Relaxed point defects in LiNb5O8 (P21/c)

Each is one defect in a periodic cell, named by the atoms that it adds and removes. Nearby atoms may have rearranged, and its site needn't be the most stable one. Unless it was free, the lattice is the bulk crystal's, which may come from another functional.

One interstitial Nb atom (Li8Nb41O64, charge +5), loosely relaxed in r2SCAN:
113
Lattice="-4.7136 0 -9.5051 8.1329 -9.7237 0.0358 -8.1329 -9.7237 -0.0358" pbc="T T T"
Nb -5.785 -18.082 -9.455
O -5.762 -12.125 -9.475
O -5.598 -2.104 -9.487
Nb -8.765 -9.6 -9.304
Li -5.711 -4.061 -9.301
Li -5.817 -14.035 -9.179
Nb -5.792 -8.567 -9.232
O -9.176 -7.475 -8.867
Nb -0.933 -11.152 -8.612
O -1.078 -7.535 -8.646
O -2.828 -2.558 -8.534
O -2.657 -12.279 -8.394
Nb -2.726 -8.764 -8.438
Nb -10.995 -8.367 -8.364
O 3.715 -9.709 -8.183
O -4.331 -14.717 -8.083
O -4.505 -9.86 -8.083
O -4.438 -4.946 -8.145
Nb -9.338 -11.561 -7.765
Nb -6.23 -10.985 -7.789
Nb 1.998 -10.957 -7.658
O -6.286 -7.389 -7.684
O 1.992 -7.351 -7.72
O 0.481 -12.312 -7.477
Nb 0.346 -8.616 -7.533
O -7.671 -12.481 -7.423
O -1.35 -9.788 -7.207
O -9.52 -9.605 -7.193
O -1.605 -14.517 -6.999
Nb -7.665 -8.623 -7.017
O -1.632 -5.03 -7.013
Nb -3.338 -13.473 -6.822
O -3.402 -7.534 -6.796
Nb -3.36 -3.862 -6.83
O -4.866 -2.45 -6.67
O -3.31 -17.187 -6.627
O -4.953 -12.225 -6.647
Nb -4.924 -6.082 -6.565
Nb -4.911 -15.847 -6.508
O -6.697 -14.803 -6.181
O 1.496 -9.75 -6.231
O -6.67 -4.894 -6.2
O -6.645 -9.899 -6.015
Nb -0.234 -13.479 -5.897
O -0.305 -7.491 -5.871
O -8.581 -7.391 -5.754
O -1.882 -2.541 -5.843
Nb -2.061 -6.436 -5.65
Nb -0.299 -4.004 -5.728
Nb -2.024 -15.879 -5.532
O -1.978 -12.343 -5.533
Nb -5.441 -13.446 -5.125
Li -5.132 -8.984 -5.055
Nb -5.333 -3.51 -5.009
Li 2.879 -9.08 -4.917
O -5.627 -7.176 -4.923
O -7.252 -12.355 -4.765
O 0.838 -12.222 -4.694
O 2.737 -7.179 -4.737
Nb 0.641 -15.798 -4.538
Li 0.669 -10.351 -4.55
Nb 0.65 -6.294 -4.53
Li -7.27 -10.563 -4.342
Nb -2.68 -3.438 -3.976
Nb -4.387 -5.838 -3.884
O -2.821 -16.637 -3.849
Nb -2.682 -12.921 -3.78
O -2.763 -7.124 -3.842
O -4.626 -12.342 -3.711
O 3.769 -12.009 -3.688
Nb -4.512 -15.744 -3.359
O 2.013 -14.523 -3.41
O 2.019 -9.681 -3.333
O -5.758 -9.623 -3.279
O 1.936 -4.875 -3.347
Nb 0.345 -13.408 -3.009
Nb 0.217 -3.704 -3.046
O 0.154 -16.935 -2.892
O -1.115 -11.974 -2.864
O 0.185 -7.333 -2.885
O -1.276 -2.207 -2.861
Nb -1.373 -15.55 -2.7
Nb -1.3 -5.936 -2.745
O -3.09 -4.753 -2.553
O -3.216 -14.418 -2.504
Nb -4.886 -11.053 -2.233
O 4.822 -9.67 -2.245
O -5.214 -6.986 -2.23
Nb 3.055 -10.832 -2.002
O -6.594 -12.063 -1.939
O -3.292 -9.512 -1.92
Nb -6.651 -8.448 -1.914
O 2.876 -7.125 -1.912
O 1.585 -12.213 -1.793
Nb 1.425 -8.637 -1.702
O -8.313 -9.66 -1.581
O -0.326 -14.426 -1.378
O -0.332 -9.784 -1.357
O -0.325 -4.762 -1.414
Nb -1.989 -11.06 -1.329
Nb 6.195 -10.805 -1.322
Nb -3.666 -7.577 -1.241
O -2.053 -16.85 -1.143
O -1.81 -7.11 -0.978
O 4.569 -11.863 -0.814
Nb 4.369 -8.284 -0.839
O -3.87 -11.629 -0.463
Nb -6.979 -10.856 -0.353
Li 1.109 -15.101 -0.298
Li 0.925 -5.658 -0.268
O 0.939 -17.02 -0.186
Nb 1.061 -11.103 -0.172
O 0.758 -7.526 -0.034

One interstitial Nb atom (Li8Nb41O64, charge -1), loosely relaxed in r2SCAN:
113
Lattice="-4.7136 0 -9.5051 8.1329 -9.7237 0.0358 -8.1329 -9.7237 -0.0358" pbc="T T T"
Li -5.515 -13.926 -9.368
O -5.627 -2.332 -9.35
O -5.564 -12.072 -9.328
Nb -5.796 -8.423 -9.327
Nb 2.386 -8.392 -9.288
Li -5.739 -4.184 -9.242
O -9.21 -7.347 -8.756
O -1.006 -7.479 -8.722
Nb -9.078 -11.217 -8.585
Nb -10.814 -8.842 -8.579
Nb -0.931 -11.125 -8.527
Nb -2.689 -8.643 -8.454
O -2.712 -12.155 -8.299
O -2.718 -2.542 -8.335
Nb -2.623 -15.766 -8.202
O -4.192 -14.552 -8.199
O 3.675 -9.782 -8.094
O -4.472 -9.717 -8.103
O -4.351 -4.888 -8.091
Nb -6.235 -10.871 -7.73
Nb 1.911 -10.883 -7.67
O -6.256 -7.276 -7.713
O 1.959 -7.26 -7.677
Nb -7.809 -8.592 -7.526
Nb 0.372 -8.554 -7.504
O -7.803 -12.233 -7.337
O 0.348 -12.207 -7.332
O -9.537 -9.76 -7.255
O -1.456 -14.475 -7.224
O -1.404 -9.665 -7.214
O -3.408 -17.155 -6.96
O -1.596 -4.864 -6.989
O -3.368 -7.409 -6.878
Nb -3.348 -13.315 -6.657
Nb -3.343 -3.734 -6.733
Nb -4.95 -6.047 -6.559
O -4.941 -12.122 -6.486
O -4.922 -2.434 -6.519
Nb -4.959 -15.695 -6.423
O -6.793 -9.693 -6.162
O -6.678 -4.852 -6.166
O -6.68 -14.566 -6.133
O 1.369 -9.702 -6.121
O -8.498 -7.276 -5.956
O -0.276 -7.315 -5.918
Nb -0.317 -13.467 -5.742
Nb -2.064 -6.317 -5.678
Nb -0.33 -3.789 -5.724
Nb -2.09 -15.889 -5.592
O -1.995 -12.273 -5.557
O -2.019 -2.647 -5.51
Li -5.412 -9.043 -5.013
Li 2.74 -9.037 -4.958
Nb -5.372 -13.26 -4.867
O -5.557 -7.183 -4.902
O 2.549 -7.199 -4.855
Nb -5.374 -3.605 -4.947
Nb 0.623 -15.864 -4.615
O -7.311 -12.269 -4.598
O 0.872 -12.255 -4.593
Li -7.444 -10.412 -4.543
Li 0.695 -10.402 -4.5
Nb 0.645 -6.146 -4.527
O -2.735 -7.121 -3.964
O -2.753 -16.902 -3.921
Nb -2.588 -13.195 -3.797
Nb -2.659 -3.443 -3.782
Nb -4.405 -15.675 -3.719
Nb -4.406 -5.96 -3.74
O -4.406 -12.11 -3.564
O 3.674 -12.162 -3.513
O -6.072 -9.745 -3.39
O 1.944 -14.59 -3.318
O 2.07 -9.725 -3.305
O 1.935 -4.85 -3.322
Nb 0.144 -13.359 -2.97
O 0.17 -7.312 -2.954
O 0.283 -16.952 -2.928
Nb 0.171 -3.704 -2.926
Nb -1.387 -15.713 -2.787
Nb -1.409 -5.998 -2.743
O -1.365 -12.03 -2.593
O -1.396 -2.341 -2.583
O -3.154 -14.62 -2.463
O -3.171 -4.893 -2.463
O -3.312 -9.734 -2.289
O 4.808 -9.747 -2.241
O -5.113 -7.156 -2.081
O 3.042 -7.233 -2.129
Nb -5.074 -10.88 -2
Nb 3.081 -10.899 -1.972
O -6.638 -12.205 -1.82
O 1.474 -12.151 -1.752
Nb -6.634 -8.649 -1.802
Nb 1.464 -8.546 -1.802
Li 1.339 -15.691 -1.705
O -0.256 -14.632 -1.457
O -8.399 -9.724 -1.425
O -0.266 -9.708 -1.373
O -0.379 -4.881 -1.371
O -2.004 -16.949 -1.161
O -2.037 -7.215 -1.135
Nb -2.02 -10.791 -0.957
Nb 6.096 -10.76 -0.952
Nb -3.741 -8.352 -0.953
Nb 4.379 -8.277 -0.929
O -3.691 -11.975 -0.787
O 4.412 -11.949 -0.742
Nb 1.048 -11 -0.161
Li 1.015 -5.557 -0.239
Nb 1.04 -1.365 -0.184
O 1.019 -17.03 -0.122
O 0.901 -7.418 -0.14

One interstitial Nb atom (Li8Nb41O64, charge -3, atomic moments summing to 1.9 μB), loosely relaxed in r2SCAN:
113
Lattice="-4.7136 0 -9.5051 8.1329 -9.7237 0.0358 -8.1329 -9.7237 -0.0358" pbc="T T T"
Li -5.495 -13.92 -9.375
O -5.616 -2.338 -9.354
O -5.579 -12.077 -9.32
Nb -5.804 -8.422 -9.324
Nb 2.383 -8.401 -9.295
Li -5.735 -4.181 -9.244
O -9.207 -7.341 -8.753
O -0.998 -7.483 -8.72
Nb -9.078 -11.214 -8.58
Nb -10.815 -8.844 -8.581
Nb -0.955 -11.112 -8.547
Nb -2.693 -8.655 -8.492
O -2.707 -12.189 -8.314
O -2.705 -2.546 -8.331
Nb -2.625 -15.771 -8.198
O -4.202 -14.555 -8.198
O 3.677 -9.789 -8.097
O -4.477 -9.714 -8.096
O -4.376 -4.865 -8.102
Nb -6.239 -10.867 -7.728
Nb 1.895 -10.893 -7.682
O -6.254 -7.271 -7.712
O 1.961 -7.264 -7.674
Nb -7.805 -8.583 -7.528
Nb 0.38 -8.564 -7.5
O -7.81 -12.225 -7.328
O 0.34 -12.205 -7.345
O -1.452 -14.477 -7.225
O -9.54 -9.754 -7.249
O -1.391 -9.672 -7.21
O -3.408 -17.164 -6.956
O -1.589 -4.865 -6.991
O -3.357 -7.4 -6.881
Nb -3.342 -13.32 -6.659
Nb -3.361 -3.754 -6.725
O -4.936 -12.123 -6.486
Nb -4.919 -6.043 -6.538
O -4.924 -2.432 -6.526
Nb -4.957 -15.699 -6.421
O -6.798 -9.691 -6.156
O -6.673 -4.844 -6.156
O -6.672 -14.564 -6.131
O 1.379 -9.703 -6.12
O -8.503 -7.268 -5.951
O -0.281 -7.326 -5.916
Nb -0.315 -13.459 -5.746
Nb -2.066 -6.311 -5.675
Nb -0.332 -3.8 -5.702
Nb -2.104 -15.885 -5.596
O -2.001 -12.261 -5.564
O -2.021 -2.64 -5.509
Li -5.44 -9.025 -5.005
Nb -5.367 -13.267 -4.87
Li 2.721 -9.041 -4.945
O -5.585 -7.184 -4.906
O 2.557 -7.202 -4.857
Nb -5.361 -3.589 -4.931
Nb 0.614 -15.845 -4.609
O -7.291 -12.267 -4.596
O 0.865 -12.247 -4.601
Li -7.433 -10.425 -4.542
Li 0.704 -10.398 -4.503
Nb 0.636 -6.153 -4.529
O -2.732 -7.125 -3.962
O -2.746 -16.91 -3.915
Nb -2.572 -13.203 -3.802
Nb -4.404 -5.942 -3.767
Nb -2.665 -3.447 -3.785
Nb -4.4 -15.679 -3.723
O -4.402 -12.119 -3.563
O 3.694 -12.124 -3.531
O -6.074 -9.755 -3.39
O 1.94 -14.587 -3.316
O 2.042 -9.733 -3.334
O 1.938 -4.853 -3.329
Nb 0.143 -13.362 -2.981
O 0.285 -16.952 -2.928
O 0.177 -7.309 -2.948
Nb 0.157 -3.709 -2.94
Nb -1.389 -15.707 -2.784
Nb -1.387 -5.99 -2.746
O -1.367 -12.029 -2.594
O -1.393 -2.337 -2.589
O -3.163 -14.62 -2.46
O -3.167 -4.889 -2.462
O -3.308 -9.74 -2.299
O 4.823 -9.744 -2.246
O -5.11 -7.168 -2.087
O 3.055 -7.239 -2.124
Nb -5.073 -10.884 -1.995
Nb 3.053 -10.858 -1.967
O -6.636 -12.212 -1.814
O 1.472 -12.147 -1.755
Nb -6.627 -8.652 -1.798
Nb 1.494 -8.56 -1.762
Li 1.338 -15.698 -1.714
O -0.251 -14.633 -1.454
O -8.393 -9.733 -1.429
O -0.264 -9.712 -1.366
O -0.374 -4.88 -1.362
O -1.995 -16.943 -1.153
O -2.047 -7.22 -1.14
Nb -2.021 -10.786 -0.955
Nb -3.741 -8.361 -0.952
Nb 6.096 -10.766 -0.95
Nb 4.385 -8.29 -0.924
O -3.692 -11.98 -0.782
O 4.415 -11.952 -0.746
Nb 1.05 -10.999 -0.152
Li 0.983 -5.558 -0.224
Nb 1.05 -1.37 -0.182
O 1.022 -17.028 -0.121
O 0.865 -7.397 -0.135

One interstitial O atom (Li8Nb40O65, charge +2), loosely relaxed in r2SCAN:
113
Lattice="-4.7136 0 -9.5051 8.1329 -9.7237 0.0358 -8.1329 -9.7237 -0.0358" pbc="T T T"
O -5.551 -12.13 -9.352
O -7.813 -9.37 -9.388
Li -5.727 -13.986 -9.275
Nb -5.733 -8.558 -9.26
Nb 2.339 -8.403 -9.312
Li -5.76 -4.131 -9.261
O -5.566 -2.245 -9.337
O -9.189 -7.424 -8.96
O -1.024 -7.505 -8.696
Nb -0.936 -11.197 -8.571
Nb -8.837 -11.077 -8.54
Nb -2.674 -8.729 -8.499
Nb -10.828 -8.563 -8.45
O -2.685 -12.261 -8.33
O -2.539 -2.427 -8.317
O -4.333 -4.827 -8.188
O -4.36 -14.636 -8.061
O -4.438 -9.813 -8.093
O 3.67 -9.693 -8.083
O -6.264 -7.313 -7.786
Nb -6.179 -10.985 -7.695
O 1.928 -7.247 -7.702
Nb 1.95 -10.954 -7.598
Nb 0.319 -8.511 -7.507
Nb -7.712 -8.666 -7.353
O -7.774 -12.311 -7.329
O 0.381 -12.265 -7.331
O -9.568 -9.594 -7.284
O -1.341 -9.743 -7.233
O -1.612 -14.588 -7.03
O -1.527 -4.882 -6.993
O -3.39 -17.143 -6.876
O -3.355 -7.426 -6.893
Nb -3.308 -3.769 -6.78
Nb -3.328 -13.456 -6.73
Nb -4.906 -6.012 -6.611
O -4.856 -2.423 -6.619
Nb -4.96 -15.773 -6.547
O -4.922 -12.198 -6.488
O 1.351 -9.715 -6.202
O -6.673 -4.865 -6.209
O -6.669 -14.601 -6.104
O -6.694 -9.765 -6.071
O -8.45 -7.403 -5.903
O -0.238 -7.291 -5.948
Nb -0.318 -13.53 -5.77
Nb -2.053 -16.012 -5.672
Nb -2.095 -6.345 -5.724
Nb -0.332 -3.839 -5.719
O -2.005 -12.36 -5.525
O -1.984 -2.644 -5.509
Li -5.329 -9.013 -4.97
Li 2.757 -9.034 -4.973
O -5.569 -7.159 -4.977
Nb -5.366 -3.547 -4.997
Nb -5.361 -13.328 -4.888
O 2.643 -7.157 -4.835
Nb 0.654 -15.838 -4.612
O -7.36 -12.345 -4.555
O 0.825 -12.259 -4.614
Li -7.481 -10.474 -4.508
Li 0.664 -10.402 -4.513
Nb 0.655 -6.166 -4.525
O -2.767 -16.794 -3.963
O -2.731 -7.123 -3.97
Nb -4.4 -5.857 -3.884
Nb -2.649 -13.135 -3.805
Nb -2.675 -3.414 -3.804
Nb -4.429 -15.669 -3.606
O 3.718 -12.068 -3.627
O -4.464 -12.115 -3.526
O 1.974 -14.548 -3.416
O 2.044 -9.721 -3.36
O -6.142 -9.701 -3.329
O 1.934 -4.829 -3.27
O 0.123 -17.045 -3.051
Nb 0.223 -13.425 -2.972
O 0.217 -7.331 -2.949
Nb -1.391 -15.662 -2.77
Nb -1.374 -6.086 -2.794
Nb 0.221 -3.599 -2.799
O -1.351 -12.081 -2.586
O -1.385 -2.303 -2.566
O -3.147 -14.586 -2.458
O -3.107 -4.891 -2.516
O -3.356 -9.613 -2.274
O -5.246 -7.143 -2.268
O 4.857 -9.729 -2.239
Nb 3.078 -10.858 -2.007
Nb -5.033 -10.8 -2.013
Nb -6.854 -8.509 -1.952
O 2.994 -7.146 -2.035
O 1.524 -12.183 -1.795
O -6.674 -12.058 -1.793
Nb 1.498 -8.6 -1.76
O -0.426 -4.854 -1.455
O -0.296 -14.618 -1.404
O -0.239 -9.763 -1.373
O -8.426 -9.706 -1.418
O -2.007 -16.945 -1.178
Nb -3.858 -7.937 -1.244
O -1.937 -7.383 -1.203
Nb -1.964 -10.886 -0.999
Nb 6.093 -10.769 -0.964
O -3.734 -11.905 -0.855
Nb 4.35 -8.287 -0.939
O 4.442 -11.976 -0.78
Li 0.976 -5.641 -0.272
O 0.944 -17.161 -0.21
Li 1.101 -15.236 -0.227
Nb 1.09 -11.08 -0.178
Nb -6.978 -11.004 -0.07
O 0.779 -7.494 -0.088

One interstitial O atom (Li8Nb40O65, charge +4), loosely relaxed in r2SCAN:
113
Lattice="-4.7136 0 -9.5051 8.1329 -9.7237 0.0358 -8.1329 -9.7237 -0.0358" pbc="T T T"
O -5.592 -12.163 -9.383
Li -5.76 -14.025 -9.252
Nb -5.711 -8.558 -9.283
Nb 2.349 -8.361 -9.32
Li -5.792 -4.136 -9.274
O -5.598 -2.226 -9.329
O -7.611 -9.727 -9.082
O -9.117 -7.602 -8.842
O -1.019 -7.497 -8.706
Nb -0.94 -11.196 -8.581
Nb -9.128 -11.261 -8.546
Nb -2.669 -8.712 -8.511
O -2.69 -12.272 -8.372
O -2.66 -2.491 -8.352
Nb -10.885 -8.583 -8.301
O -4.378 -4.842 -8.173
O -4.331 -14.664 -8.059
O -4.416 -9.799 -8.092
O 3.665 -9.729 -8.053
Nb -6.176 -10.915 -7.775
O -6.229 -7.286 -7.768
O 1.941 -7.254 -7.68
Nb 1.935 -11.017 -7.553
Nb 0.332 -8.493 -7.53
O -7.828 -12.249 -7.388
O 0.364 -12.291 -7.335
O -9.528 -9.698 -7.32
O -1.337 -9.738 -7.263
Nb -7.658 -8.578 -7.327
O -1.653 -14.604 -7.012
O -1.535 -4.872 -7.018
O -3.354 -7.426 -6.903
O -3.448 -17.188 -6.789
Nb -3.33 -13.414 -6.775
Nb -3.341 -3.817 -6.76
O -4.951 -12.142 -6.588
Nb -4.904 -6.018 -6.584
O -4.882 -2.464 -6.616
Nb -4.987 -15.747 -6.533
O 1.337 -9.72 -6.238
O -6.685 -4.888 -6.181
O -6.688 -14.567 -6.125
O -6.732 -9.767 -6.083
O -0.231 -7.268 -5.975
O -8.454 -7.388 -5.911
Nb -0.329 -13.558 -5.753
Nb -2.087 -6.339 -5.75
Nb -0.359 -3.814 -5.72
Nb -2.059 -16.005 -5.625
O -2.007 -12.366 -5.55
O -2.021 -2.622 -5.549
Li -5.311 -9.024 -4.986
Li 2.758 -9.005 -4.98
Nb -5.384 -3.557 -4.973
Nb -5.377 -13.272 -4.947
O -5.563 -7.165 -4.936
O 2.617 -7.13 -4.824
Nb 0.662 -15.851 -4.569
O -7.367 -12.315 -4.585
O 0.812 -12.262 -4.622
Li -7.503 -10.44 -4.488
Li 0.629 -10.397 -4.508
Nb 0.657 -6.147 -4.537
O -2.714 -7.106 -3.99
O -2.779 -16.787 -3.921
Nb -4.378 -5.851 -3.869
Nb -2.668 -13.114 -3.825
Nb -2.67 -3.376 -3.815
Nb -4.425 -15.619 -3.647
O -4.466 -12.078 -3.579
O 3.719 -12.049 -3.647
O 1.979 -14.558 -3.384
O 2.037 -9.718 -3.382
O -6.109 -9.672 -3.337
O 1.938 -4.788 -3.321
O 0.151 -17.041 -2.993
Nb 0.249 -13.423 -2.969
O 0.236 -7.328 -2.965
Nb -1.394 -15.663 -2.757
Nb -1.368 -6.12 -2.79
Nb 0.221 -3.587 -2.823
O -1.325 -12.014 -2.657
O -1.395 -2.3 -2.553
O -3.136 -14.54 -2.471
O -3.06 -4.872 -2.546
O -3.29 -9.677 -2.184
O 4.875 -9.707 -2.246
O -5.116 -7.106 -2.169
Nb -5.022 -10.806 -2.036
Nb 3.082 -10.83 -2.035
O 3.009 -7.113 -2.049
Nb -6.79 -8.51 -1.905
O 1.533 -12.157 -1.82
O -6.67 -12.046 -1.834
Nb 1.538 -8.567 -1.783
O -0.433 -4.856 -1.486
O -0.31 -14.581 -1.403
O -0.193 -9.75 -1.415
O -8.4 -9.696 -1.399
O -1.99 -16.912 -1.157
O -1.979 -7.459 -1.22
Nb -1.864 -10.885 -1.08
Nb -3.879 -8.051 -1.143
Nb 6.069 -10.744 -0.952
Nb 4.343 -8.266 -0.958
O 4.432 -11.959 -0.795
O -3.722 -11.886 -0.793
Li 0.978 -5.628 -0.257
Li 1.132 -15.204 -0.248
Nb 1.095 -11.072 -0.193
Nb -7.062 -10.943 -0.184
O 1.066 -17.161 -0.142
O 0.767 -7.485 -0.118

One interstitial O atom (Li8Nb40O65, charge -2, atomic moments summing to 1.8 μB), loosely relaxed in r2SCAN:
113
Lattice="-4.7136 0 -9.5051 8.1329 -9.7237 0.0358 -8.1329 -9.7237 -0.0358" pbc="T T T"
O -5.565 -12.114 -9.355
O -7.82 -9.384 -9.406
Li -5.73 -13.963 -9.269
Nb -5.746 -8.543 -9.265
Nb 2.343 -8.421 -9.3
Li -5.674 -4.139 -9.261
O -5.537 -2.294 -9.346
O -9.139 -7.421 -8.952
O -1.008 -7.502 -8.692
Nb -8.869 -11.069 -8.554
Nb -10.826 -8.566 -8.574
Nb -0.938 -11.177 -8.546
Nb -2.666 -8.705 -8.498
O -2.688 -12.259 -8.34
O -2.553 -2.413 -8.301
O -4.382 -14.598 -8.109
O -4.449 -9.786 -8.089
O 3.678 -9.695 -8.102
O -4.309 -4.832 -8.149
O -6.24 -7.305 -7.759
Nb -6.206 -10.965 -7.702
Nb 1.923 -10.903 -7.675
O 1.912 -7.281 -7.694
Nb 0.348 -8.584 -7.483
Nb -7.741 -8.633 -7.392
O -7.786 -12.281 -7.338
O 0.371 -12.26 -7.339
O -9.575 -9.588 -7.31
O -1.394 -9.741 -7.206
O -1.596 -14.59 -7.027
O -1.581 -4.883 -6.969
O -3.357 -17.1 -6.93
O -3.336 -7.4 -6.893
Nb -3.317 -3.72 -6.756
Nb -3.355 -13.486 -6.743
Nb -4.893 -6.009 -6.586
O -4.873 -2.393 -6.569
Nb -4.925 -15.757 -6.526
O -4.919 -12.177 -6.516
O -6.669 -4.866 -6.192
O -6.681 -14.611 -6.132
O -6.709 -9.728 -6.102
O 1.38 -9.719 -6.133
O -8.44 -7.395 -5.908
O -0.29 -7.359 -5.894
Nb -0.319 -13.53 -5.755
Nb -2.068 -16.022 -5.689
Nb -2.069 -6.331 -5.667
Nb -0.32 -3.831 -5.679
O -2.004 -12.365 -5.529
O -1.991 -2.647 -5.491
Li 2.72 -9.05 -4.957
Li -5.368 -9.001 -4.982
O -5.557 -7.159 -4.966
Nb -5.36 -3.545 -4.979
Nb -5.369 -13.32 -4.919
O 2.586 -7.208 -4.858
Nb 0.648 -15.852 -4.58
O -7.291 -12.273 -4.6
O 0.826 -12.256 -4.608
Li -7.426 -10.441 -4.513
Li 0.693 -10.411 -4.511
Nb 0.656 -6.175 -4.533
O -2.726 -16.825 -3.974
O -2.742 -7.134 -3.926
Nb -4.396 -5.866 -3.862
Nb -2.671 -13.166 -3.82
Nb -2.67 -3.441 -3.778
Nb -4.407 -15.659 -3.748
O -4.444 -12.1 -3.582
O 3.711 -12.086 -3.582
O 1.963 -14.554 -3.395
O -6.11 -9.684 -3.391
O 2.031 -9.744 -3.343
O 1.956 -4.862 -3.316
O 0.143 -17.047 -3.02
Nb 0.202 -13.425 -2.978
O 0.208 -7.316 -2.939
Nb 0.199 -3.7 -2.922
Nb -1.382 -15.697 -2.759
Nb -1.346 -5.996 -2.749
O -1.371 -12.08 -2.593
O -1.38 -2.352 -2.581
O -3.136 -14.6 -2.473
O -3.15 -4.897 -2.462
O -3.352 -9.614 -2.287
O -5.241 -7.147 -2.255
O 4.853 -9.746 -2.233
Nb -5.082 -10.815 -2.056
O 3.045 -7.19 -2.092
Nb 3.071 -10.856 -1.979
Nb -6.791 -8.568 -1.854
O 1.504 -12.173 -1.78
O -6.636 -12.115 -1.796
Nb 1.533 -8.577 -1.757
O -0.335 -14.597 -1.401
O -8.413 -9.742 -1.426
O -0.245 -9.739 -1.374
O -0.354 -4.883 -1.365
Nb -3.831 -7.95 -1.27
O -2.018 -16.96 -1.175
O -1.95 -7.305 -1.126
Nb -1.972 -10.873 -1.009
Nb 6.108 -10.8 -0.954
O -3.738 -11.894 -0.871
Nb 4.343 -8.308 -0.923
O 4.432 -11.979 -0.761
O 0.858 -17.077 -0.195
Li 1.024 -15.227 -0.234
Nb 1.085 -11.06 -0.162
Li 0.979 -5.63 -0.242
Nb -6.991 -11.013 -0.135
O 0.776 -7.483 -0.089

One interstitial O atom (Li8Nb40O65, charge -4), loosely relaxed in r2SCAN:
113
Lattice="-4.7136 0 -9.5051 8.1329 -9.7237 0.0358 -8.1329 -9.7237 -0.0358" pbc="T T T"
O -5.566 -12.113 -9.363
O -7.833 -9.391 -9.42
O -5.523 -2.312 -9.356
Li -5.729 -13.954 -9.265
Nb -5.754 -8.538 -9.274
Nb 2.353 -8.425 -9.29
Li -5.654 -4.14 -9.26
O -9.119 -7.42 -8.948
O -1.011 -7.494 -8.689
Nb -8.893 -11.073 -8.562
Nb -10.82 -8.563 -8.616
Nb -0.933 -11.167 -8.539
Nb -2.666 -8.691 -8.492
O -2.694 -12.248 -8.336
O -2.548 -2.427 -8.298
O -4.387 -14.589 -8.114
O -4.453 -9.78 -8.092
O 3.689 -9.697 -8.098
O -4.312 -4.84 -8.149
O -6.232 -7.306 -7.753
Nb -6.218 -10.964 -7.713
Nb 1.915 -10.884 -7.702
O 1.902 -7.293 -7.676
Nb 0.355 -8.611 -7.472
Nb -7.749 -8.628 -7.41
O -7.789 -12.284 -7.348
O 0.368 -12.254 -7.343
O -9.567 -9.597 -7.307
O -1.41 -9.739 -7.198
O -1.6 -14.588 -7.035
O -1.596 -4.891 -6.976
O -3.342 -17.077 -6.933
O -3.328 -7.394 -6.879
Nb -3.355 -13.482 -6.744
Nb -3.333 -3.725 -6.741
Nb -4.881 -6.004 -6.566
O -4.88 -2.396 -6.569
Nb -4.908 -15.759 -6.53
O -4.926 -12.177 -6.533
O -6.67 -4.868 -6.187
O -6.679 -14.614 -6.14
O -6.717 -9.732 -6.117
O 1.385 -9.72 -6.111
O -8.436 -7.4 -5.91
O -0.3 -7.399 -5.861
Nb -2.052 -16.012 -5.681
Nb -0.316 -13.533 -5.74
Nb -0.315 -3.84 -5.673
Nb -2.04 -6.317 -5.646
O -2.002 -12.364 -5.529
O -1.98 -2.645 -5.49
Li -5.396 -9.004 -4.989
Li 2.712 -9.046 -4.954
O -5.558 -7.17 -4.963
Nb -5.361 -3.544 -4.977
Nb -5.371 -13.318 -4.925
O 2.589 -7.209 -4.862
Nb 0.648 -15.863 -4.57
O -7.284 -12.267 -4.605
O 0.826 -12.248 -4.603
Li -7.422 -10.441 -4.525
Li 0.71 -10.411 -4.506
Nb 0.654 -6.177 -4.54
O -2.727 -16.824 -3.976
O -2.754 -7.139 -3.912
Nb -4.402 -5.866 -3.864
Nb -4.404 -15.653 -3.759
Nb -2.695 -13.174 -3.828
Nb -2.69 -3.45 -3.792
O -4.438 -12.073 -3.618
O 3.708 -12.071 -3.586
O 1.959 -14.556 -3.384
O -6.121 -9.697 -3.421
O 2.037 -9.736 -3.338
O 1.96 -4.863 -3.321
O 0.149 -17.044 -2.999
Nb 0.191 -13.432 -2.986
O 0.211 -7.308 -2.928
Nb 0.187 -3.708 -2.942
Nb -1.366 -15.705 -2.756
Nb -1.338 -5.981 -2.753
O -1.378 -12.082 -2.602
O -1.385 -2.363 -2.593
O -3.127 -14.597 -2.468
O -3.145 -4.893 -2.453
O -3.338 -9.621 -2.297
O -5.25 -7.144 -2.251
O 4.846 -9.742 -2.234
Nb -5.096 -10.798 -2.071
O 3.054 -7.19 -2.085
Nb 3.072 -10.854 -1.978
O 1.509 -12.166 -1.787
O -6.618 -12.129 -1.794
Nb -6.752 -8.597 -1.811
Nb 1.537 -8.567 -1.753
O -0.343 -14.585 -1.391
O -8.406 -9.752 -1.417
O -0.243 -9.737 -1.38
O -0.341 -4.883 -1.359
Nb -3.836 -7.959 -1.285
O -2.015 -16.96 -1.168
O -1.951 -7.296 -1.12
Nb -1.979 -10.876 -1.016
O -3.733 -11.9 -0.878
Nb 6.113 -10.809 -0.938
Nb 4.36 -8.314 -0.908
O 4.426 -11.979 -0.758
O 0.822 -17.058 -0.179
Li 1 -15.231 -0.238
Nb 1.082 -11.052 -0.164
Li 0.972 -5.631 -0.236
Nb -6.994 -11.017 -0.143
O 0.776 -7.477 -0.084
